Relaxed point defects in Ag2SnTe2Se (Cmc21)

Each is one defect in a periodic cell, named by the atoms that it adds and removes. Nearby atoms may have rearranged, and its site needn't be the most stable one. Unless it was free, the lattice is the bulk crystal's, which may come from another functional.

Ag in place of one Se atom (Ag17Se7Sn8Te16, charge -1), relaxed in r2SCAN:
48
Lattice="0 -7.6903 7.2842 0 -7.6903 -7.2842 13.5486 0 0" pbc="T T T"
Se 6.777 -6.42 -4.653
Te 2.231 -6.285 -4.738
Te 11.318 -6.269 -4.684
Te 4.53 -10.168 -4.57
Te 9.041 -10.166 -4.567
Se 13.547 -10.164 -4.501
Ag 2.206 -8.831 -3.77
Sn 6.784 -8.885 -3.722
Ag 11.356 -8.823 -3.735
Ag 4.554 -5.178 -3.725
Ag 8.983 -5.151 -3.697
Sn 0.018 -5.197 -3.426
Se 13.543 -12.713 -1.012
Te 2.216 -9.018 -0.996
Te 11.342 -8.993 -0.957
Se 6.775 -8.886 -1.022
Se 6.763 -1.175 -1.025
Te 4.516 -12.805 -0.912
Te 9.052 -12.847 -0.873
Te 4.525 -5.107 -0.94
Te 9.026 -5.088 -0.921
Te 2.112 -1.434 -0.857
Te 11.422 -1.435 -0.857
Ag 0.014 -5.593 -0.701
Ag 2.141 -14.124 -0.202
Ag 11.446 -14.156 -0.14
Sn 6.768 -14.105 -0.065
Sn 6.778 -6.42 -0.086
Ag 4.562 -2.452 -0.065
Ag 8.957 -2.408 -0.057
Ag 4.603 -10.162 0.002
Ag 8.946 -10.176 -0.029
Sn 0.004 -10.299 0.058
Sn 13.54 -3.017 0.107
Ag 2.506 -6.612 0.204
Ag 11.056 -6.579 0.221
Se 6.779 -6.414 2.597
Se 0.008 -10.419 2.682
Te 9.046 -10.158 2.743
Te 4.504 -10.171 2.769
Te 2.234 -6.345 2.893
Te 11.297 -6.346 2.915
Sn 6.777 -8.878 3.557
Ag 4.657 -5.095 3.604
Sn 13.54 -4.915 3.618
Ag 11.489 -9.053 3.667
Ag 2.067 -9.046 3.675
Ag 8.882 -5.084 3.657

Ag in place of one Se atom (Ag17Se7Sn8Te16, charge -3), loosely relaxed in r2SCAN:
48
Lattice="0 -7.6903 7.2842 0 -7.6903 -7.2842 13.5486 0 0" pbc="T T T"
Te 9.061 -10.301 -4.672
Se 6.874 -6.527 -4.699
Te 11.412 -6.375 -4.7
Te 4.426 -10.242 -4.635
Se 0.001 -10.203 -4.544
Te 2.154 -6.191 -4.524
Sn 6.76 -9.047 -3.858
Ag 9.221 -4.895 -3.928
Ag 2.181 -8.809 -3.784
Ag 11.323 -8.955 -3.732
Ag 4.671 -5.264 -3.701
Sn 13.464 -4.98 -3.334
Ag 11.324 -3.902 -1.862
Se 6.78 -9.016 -1.288
Te 8.898 -5.175 -1.163
Se 0.066 -12.711 -1.074
Te 2.305 -9.112 -1.011
Te 11.323 -8.921 -0.952
Te 4.782 -5.305 -0.922
Te 2.15 -1.508 -0.861
Se 6.8 -1.291 -0.859
Te 9.037 -12.83 -0.83
Te 11.57 -1.303 -0.75
Te 4.405 -12.859 -0.583
Ag 9.121 -2.578 -0.166
Sn 6.757 -14.162 -0.066
Ag 11.48 -13.928 -0.135
Sn 0.006 -10.258 -0.066
Ag 8.913 -10.136 -0.146
Ag 4.562 -2.694 -0.115
Ag 2.017 -14.295 0.025
Ag 4.758 -10.128 0.036
Ag 11.062 -6.34 0.043
Sn 0.076 -3.285 0.019
Ag 2.752 -6.72 0.184
Sn 6.924 -6.777 0.351
Se 0.009 -10.328 2.541
Te 9.001 -9.924 2.635
Te 4.563 -10.206 2.805
Te 2.203 -6.359 2.836
Te 11.312 -6.4 2.782
Se 6.589 -6.302 3.333
Sn 13.516 -4.949 3.554
Ag 2.115 -9.057 3.672
Ag 8.963 -5.162 3.664
Ag 11.492 -9.093 3.754
Sn 6.725 -8.796 3.769
Ag 4.358 -4.98 3.945

Ag in place of one Te atom (Ag17Se8Sn8Te15, charge +1), relaxed in r2SCAN:
48
Lattice="0 -7.6903 7.2842 0 -7.6903 -7.2842 13.5486 0 0" pbc="T T T"
Se 6.86 -6.478 -4.674
Se 13.5 -10.261 -4.59
Te 4.527 -10.141 -4.632
Te 9.054 -10.233 -4.522
Te 11.437 -6.245 -4.456
Sn 6.809 -8.927 -3.714
Ag 11.345 -8.868 -3.671
Sn 0.37 -5.3 -3.658
Ag 8.981 -5.138 -3.653
Ag 2.174 -9.381 -3.471
Ag 5.062 -4.964 -3.516
Ag 2.59 -6.569 -2.611
Se 13.457 -12.716 -1.005
Se 6.805 -8.935 -1.026
Se 13.274 -5.001 -0.955
Se 6.798 -1.196 -1.047
Te 9.01 -12.877 -0.91
Te 11.276 -9.002 -0.895
Te 4.4 -5.199 -0.87
Te 8.948 -5.15 -0.898
Te 2.239 -1.436 -0.886
Te 11.256 -1.267 -0.879
Te 4.481 -12.784 -0.845
Te 2.275 -8.925 -0.792
Ag 2.1 -14.123 -0.739
Sn 6.744 -14.129 -0.08
Sn 6.731 -6.502 -0.075
Ag 4.695 -2.483 -0.098
Ag 8.943 -10.26 -0.019
Sn 13.51 -10.28 0.004
Ag 4.696 -10.152 0.03
Sn 13.467 -2.598 -0.001
Ag 8.92 -2.511 0.007
Ag 11.357 -14.064 0.091
Ag 11.236 -6.427 0.098
Ag 1.774 -6.225 0.124
Se 0.068 -10.452 2.643
Se 6.719 -6.447 2.605
Te 9.049 -10.194 2.737
Te 4.466 -10.167 2.77
Te 2.246 -6.319 2.814
Te 11.266 -6.464 2.85
Ag 11.5 -9.148 3.646
Ag 2.035 -8.977 3.634
Sn 6.781 -8.907 3.551
Ag 8.891 -5.186 3.615
Sn 13.479 -5.055 3.588
Ag 4.638 -5.053 3.654

Ag in place of one Sn atom (Ag17Se8Sn7Te16, charge -3), loosely relaxed in r2SCAN:
48
Lattice="0 -7.6903 7.2842 0 -7.6903 -7.2842 13.5486 0 0" pbc="T T T"
Se 6.695 -6.485 -4.662
Se 13.537 -10.251 -4.575
Te 9.026 -10.218 -4.57
Te 2.24 -6.34 -4.56
Te 4.542 -10.225 -4.549
Te 11.351 -6.237 -4.483
Ag 2.188 -8.913 -3.705
Sn 6.785 -8.932 -3.697
Ag 11.347 -8.845 -3.749
Ag 8.912 -5.326 -3.744
Ag 4.513 -5.196 -3.658
Ag 0.081 -4.997 -3.593
Se 6.771 -8.928 -0.978
Te 9.051 -5.243 -0.961
Se 6.789 -1.245 -1.005
Te 4.519 -12.894 -0.874
Te 9.038 -12.856 -0.885
Se 13.521 -12.731 -0.949
Te 2.249 -9.026 -0.928
Te 11.3 -9.013 -0.946
Te 4.477 -5.215 -0.881
Se 0.005 -5.075 -0.939
Te 2.223 -1.368 -0.927
Te 11.34 -1.356 -0.917
Sn 6.79 -14.168 -0.058
Sn 6.771 -6.437 -0.059
Ag 8.977 -2.592 -0.072
Ag 2.115 -14.119 0.015
Ag 4.598 -10.236 0.024
Ag 8.954 -10.194 0.035
Ag 11.476 -6.396 0.018
Sn 0.006 -2.731 0.008
Ag 4.609 -2.551 -0.046
Ag 11.358 -14.149 0.098
Sn 13.539 -10.253 0.064
Ag 2.058 -6.41 0.056
Se 13.538 -10.256 2.609
Se 6.786 -6.44 2.621
Te 9.037 -10.29 2.801
Te 4.491 -10.226 2.802
Te 2.264 -6.288 2.818
Te 11.285 -6.318 2.788
Ag 2.075 -8.973 3.569
Ag 11.431 -9 3.567
Sn 6.782 -8.936 3.56
Ag 4.686 -5.137 3.662
Ag 8.898 -5.141 3.651
Sn 13.536 -5.001 3.672

Ag in place of one Sn atom (Ag17Se8Sn7Te16, charge -1, atomic moments summing to 1.4 μB), relaxed in r2SCAN:
48
Lattice="0 -7.6903 7.2842 0 -7.6903 -7.2842 13.5486 0 0" pbc="T T T"
Se 13.545 -10.263 -4.577
Te 4.51 -10.204 -4.567
Te 9.031 -10.216 -4.554
Se 6.765 -6.464 -4.64
Te 2.179 -6.346 -4.548
Te 11.376 -6.345 -4.507
Ag 2.165 -8.933 -3.681
Sn 6.772 -8.931 -3.696
Ag 11.372 -8.939 -3.671
Ag 4.552 -5.219 -3.695
Ag 8.983 -5.217 -3.712
Ag 0.016 -4.991 -3.603
Se 6.761 -8.924 -1
Se 13.535 -5.048 -0.953
Se 6.777 -1.242 -0.999
Te 4.503 -12.877 -0.891
Te 9.041 -12.876 -0.877
Se 13.544 -12.739 -0.95
Te 2.252 -9.008 -0.909
Te 11.284 -9.008 -0.89
Te 4.471 -5.217 -0.906
Te 9.056 -5.225 -0.925
Te 2.225 -1.343 -0.919
Te 11.321 -1.338 -0.9
Sn 6.771 -14.155 -0.059
Sn 6.765 -6.445 -0.07
Ag 4.591 -2.568 -0.063
Ag 8.96 -2.579 -0.051
Ag 2.131 -14.109 0.03
Sn 13.545 -10.262 0.04
Ag 4.603 -10.237 0.004
Ag 8.924 -10.225 0.01
Ag 2.042 -6.387 0.019
Ag 11.482 -6.385 0.028
Sn 0 -2.693 -0.002
Ag 11.402 -14.118 0.071
Se 0.008 -10.295 2.616
Se 6.77 -6.49 2.636
Te 4.478 -10.224 2.776
Te 9.068 -10.211 2.78
Te 2.26 -6.313 2.777
Te 11.289 -6.328 2.791
Ag 2.069 -8.964 3.589
Sn 6.771 -8.961 3.585
Ag 11.494 -8.979 3.603
Ag 8.895 -5.156 3.644
Ag 4.662 -5.134 3.627
Sn 13.547 -5.028 3.66

Ag in place of one Sn atom (Ag17Se8Sn7Te16, charge -2, atomic moments summing to 0.7 μB), relaxed in r2SCAN:
48
Lattice="0 -7.6903 7.2842 0 -7.6903 -7.2842 13.5486 0 0" pbc="T T T"
Se 13.525 -10.265 -4.584
Te 4.52 -10.204 -4.557
Se 6.762 -6.454 -4.645
Te 2.126 -6.338 -4.553
Te 9.003 -10.251 -4.546
Te 11.402 -6.325 -4.512
Ag 2.159 -8.92 -3.711
Sn 6.771 -8.927 -3.703
Ag 11.324 -8.916 -3.724
Ag 4.509 -5.249 -3.702
Ag 9 -5.24 -3.698
Ag 13.545 -4.92 -3.577
Se 13.54 -12.732 -0.964
Se 6.762 -8.939 -1.003
Se 6.784 -1.256 -1.001
Te 4.51 -12.885 -0.868
Te 9.038 -12.879 -0.853
Te 2.251 -9.022 -0.933
Te 11.297 -9.016 -0.927
Te 4.479 -5.223 -0.907
Te 9.052 -5.237 -0.92
Se 13.533 -5.069 -0.94
Te 2.218 -1.361 -0.924
Te 11.329 -1.356 -0.904
Sn 6.764 -6.458 -0.068
Ag 4.59 -2.568 -0.055
Sn 6.772 -14.173 -0.05
Ag 2.119 -14.114 0.019
Sn 0 -10.255 0.05
Ag 4.592 -10.23 0.017
Ag 8.943 -10.203 0.003
Ag 2.058 -6.402 0.022
Ag 11.473 -6.403 0.043
Sn 0.001 -2.718 0.002
Ag 8.968 -2.582 -0.046
Ag 11.402 -14.125 0.061
Se 0.038 -10.218 2.602
Se 6.775 -6.473 2.631
Te 4.503 -10.232 2.789
Te 9.054 -10.226 2.773
Te 2.275 -6.267 2.78
Te 11.289 -6.328 2.805
Ag 11.472 -9.002 3.599
Ag 2.122 -8.929 3.576
Sn 6.78 -8.95 3.579
Ag 8.896 -5.179 3.681
Ag 4.686 -5.122 3.659
Sn 13.544 -5.015 3.654

Sn in place of one Se atom (Ag16Se7Sn9Te16, charge -1, atomic moments summing to 0.6 μB), relaxed in r2SCAN:
48
Lattice="0 -7.6903 7.2842 0 -7.6903 -7.2842 13.5486 0 0" pbc="T T T"
Te 2.212 -6.261 -4.67
Se 13.544 -10.189 -4.591
Te 4.518 -10.147 -4.553
Se 6.77 -6.411 -4.63
Te 11.339 -6.253 -4.624
Te 9.031 -10.144 -4.547
Sn 6.772 -8.872 -3.701
Ag 2.168 -8.84 -3.728
Ag 11.388 -8.843 -3.714
Ag 4.563 -5.172 -3.666
Ag 8.967 -5.17 -3.655
Sn 0.014 -5.015 -3.515
Se 13.528 -12.744 -1.043
Te 2.324 -9.195 -0.971
Se 6.783 -8.878 -1.011
Se 6.783 -1.254 -1.011
Te 9.004 -12.85 -0.896
Te 4.56 -12.85 -0.909
Te 11.247 -9.152 -0.95
Te 4.483 -5.155 -0.891
Te 9.071 -5.164 -0.889
Te 2.204 -1.316 -0.879
Te 11.363 -1.338 -0.856
Sn 0.002 -5.555 -0.693
Ag 11.39 -14.075 -0.089
Ag 2.141 -14.037 -0.135
Sn 6.776 -6.405 -0.086
Sn 6.779 -14.175 -0.046
Sn 0.003 -10.318 -0.028
Ag 4.739 -10.244 0.049
Ag 8.847 -10.232 0.039
Sn 0.02 -2.804 -0.021
Ag 4.588 -2.489 -0.043
Ag 8.974 -2.497 -0.029
Ag 2.373 -6.664 0.089
Ag 11.185 -6.627 0.14
Se 0.007 -10.286 2.604
Se 6.768 -6.442 2.603
Te 4.502 -10.184 2.788
Te 9.038 -10.184 2.777
Te 2.266 -6.301 2.832
Te 11.26 -6.334 2.882
Ag 2.101 -8.975 3.649
Sn 6.773 -8.896 3.585
Ag 4.687 -5.079 3.617
Ag 8.854 -5.078 3.627
Sn 13.534 -4.951 3.576
Ag 11.447 -9.021 3.67

Sn in place of one Ag atom (Ag15Se8Sn9Te16, charge +3), loosely relaxed in r2SCAN:
48
Lattice="0 -7.6903 7.2842 0 -7.6903 -7.2842 13.5486 0 0" pbc="T T T"
Se 13.501 -10.292 -4.629
Se 6.793 -6.48 -4.617
Te 4.524 -10.215 -4.495
Te 9.057 -10.209 -4.508
Te 11.238 -6.359 -4.546
Te 2.247 -6.341 -4.461
Ag 2.116 -9.064 -3.705
Sn 6.794 -8.935 -3.661
Sn 13.417 -4.983 -3.709
Ag 11.388 -8.949 -3.614
Ag 4.719 -5.131 -3.647
Ag 8.892 -5.126 -3.634
Se 13.54 -12.752 -0.971
Te 2.253 -9.027 -0.952
Se 6.762 -8.934 -0.98
Se 0.032 -5.042 -1.031
Se 6.811 -1.258 -1.02
Te 9.012 -12.852 -0.906
Te 4.571 -12.823 -0.878
Te 11.247 -9.017 -0.859
Te 4.503 -5.177 -0.9
Te 9.049 -5.212 -0.891
Te 2.327 -1.42 -0.883
Te 11.239 -1.353 -0.919
Ag 2.142 -6.41 -0.064
Sn 6.852 -14.252 0.016
Sn 2.195 -14.1 -0.008
Ag 11.38 -14.127 -0.018
Ag 8.89 -10.232 0.014
Sn 13.538 -10.201 0.005
Ag 4.603 -10.13 0.039
Sn 6.775 -6.475 -0.035
Ag 11.441 -6.369 -0.025
Ag 8.903 -2.598 0.039
Sn 13.456 -2.62 0
Ag 4.781 -2.594 0.053
Se 0.021 -10.218 2.68
Se 6.77 -6.449 2.652
Te 2.284 -6.336 2.693
Te 11.272 -6.345 2.736
Te 4.496 -10.202 2.787
Te 9.041 -10.203 2.759
Sn 0.009 -5.102 3.519
Ag 11.387 -8.964 3.615
Ag 2.181 -8.914 3.625
Sn 6.785 -8.911 3.565
Ag 4.62 -5.161 3.616
Ag 8.907 -5.157 3.631

Sn in place of one Ag atom (Ag15Se8Sn9Te16, charge +1), loosely relaxed in r2SCAN:
48
Lattice="0 -7.6903 7.2842 0 -7.6903 -7.2842 13.5486 0 0" pbc="T T T"
Se 13.494 -10.262 -4.683
Se 6.792 -6.47 -4.62
Te 4.527 -10.221 -4.47
Te 9.033 -10.209 -4.514
Te 11.292 -6.345 -4.521
Te 2.343 -6.371 -4.384
Ag 2.107 -9.086 -3.672
Ag 8.911 -5.128 -3.664
Sn 13.544 -5.035 -3.723
Ag 11.372 -8.975 -3.642
Sn 6.786 -8.922 -3.646
Ag 4.763 -5.052 -3.611
Se 13.195 -12.545 -1.11
Se 6.728 -8.962 -0.968
Se -0.001 -5.117 -1.033
Se 6.9 -1.215 -1.011
Te 9.07 -12.823 -0.868
Te 2.249 -9.068 -0.915
Te 11.218 -8.861 -0.893
Te 4.539 -5.182 -0.856
Te 8.991 -5.165 -0.911
Te 2.447 -1.727 -0.906
Te 11.342 -1.347 -0.936
Te 4.558 -12.925 -0.839
Sn 2.008 -14.25 -0.087
Sn 13.452 -10.159 -0.065
Ag 2.166 -6.429 -0.072
Sn 0.002 -2.681 -0.064
Sn 6.874 -14.184 -0.004
Ag 11.351 -14.156 0.026
Ag 4.585 -10.257 0.049
Ag 8.918 -10.173 -0.016
Sn 6.778 -6.496 -0.033
Ag 11.384 -6.257 0.006
Ag 8.994 -2.555 0.021
Ag 4.981 -2.616 0.12
Se 0.046 -10.268 2.627
Te 9.055 -10.192 2.736
Se 6.755 -6.445 2.656
Te 11.216 -6.356 2.743
Te 2.197 -6.287 2.725
Te 4.504 -10.14 2.797
Sn 13.45 -5.022 3.539
Ag 11.439 -8.998 3.581
Sn 6.81 -8.897 3.579
Ag 2.141 -8.86 3.678
Ag 4.588 -5.183 3.661
Ag 8.868 -5.148 3.67
